Relaxed crystal structures

Y3Au4Ga4 (Immm), relaxed in r2SCAN:
{"group": "Immm", "cell": {"a": 3.665, "b": 4.389, "c": 27.785}, "sites": [["Y", "2a", 0, 0, 0], ["Y", "4j", 0.5, 0, 0.3571], ["Au", "4i", 0, 0, 0.4504], ["Au", "4j", 0.5, 0, 0.1877], ["Ga", "4i", 0, 0, 0.2573], ["Ga", "4j", 0.5, 0, 0.0952]]}

YGa (Cmcm), relaxed in PBEsol:
{"group": "Cmcm", "cell": {"a": 4.276, "b": 10.785, "c": 4.018}, "sites": [["Y", "4c", 0, 0.14, 0.25], ["Ga", "4c", 0, 0.4246, 0.25]]}

Au2Ga (Cmc21), relaxed in PBEsol:
{"group": "Cmc2_1", "cell": {"a": 3.287, "b": 17.786, "c": 6.88}, "sites": [["Au", "4a", 0, 0.0361, 0], ["Au", "4a", 0, 0.1769, 0.4041], ["Au", "4a", 0, 0.3301, 0.5492], ["Au", "4a", 0, 0.414, 0.1777], ["Ga", "4a", 0, 0.2098, 0.772], ["Ga", "4a", 0, 0.4407, 0.8052]]}

Au7Ga2 (P-62m), relaxed in r2SCAN:
{"group": "P-62m", "cell": {"a": 7.724, "c": 8.97}, "sites": [["Au", "1a", 0, 0, 0], ["Au", "2d", "1/3", "2/3", 0.5], ["Au", "3f", 0.3694, 0, 0], ["Au", "3g", 0.7278, 0, 0.5], ["Au", "6i", 0.3569, 0, 0.33], ["Au", "6i", 0.6828, 0, 0.168], ["Ga", "2e", 0, 0, 0.3045], ["Ga", "4h", "1/3", "2/3", 0.1904]]}

Y5Ga3 (C2/c), relaxed in r2SCAN:
{"group": "C2/c", "cell": {"a": 14.875, "b": 8.566, "c": 6.591, "beta": 91.84}, "sites": [["Y", "4e", 0, 0.2472, 0.25], ["Y", "8f", 0.119, 0.3869, 0.721], ["Y", "8f", 0.1661, 0.0336, -0.0013], ["Ga", "4e", 0, 0.8953, 0.25], ["Ga", "8f", 0.2045, 0.2937, 0.3122]]}
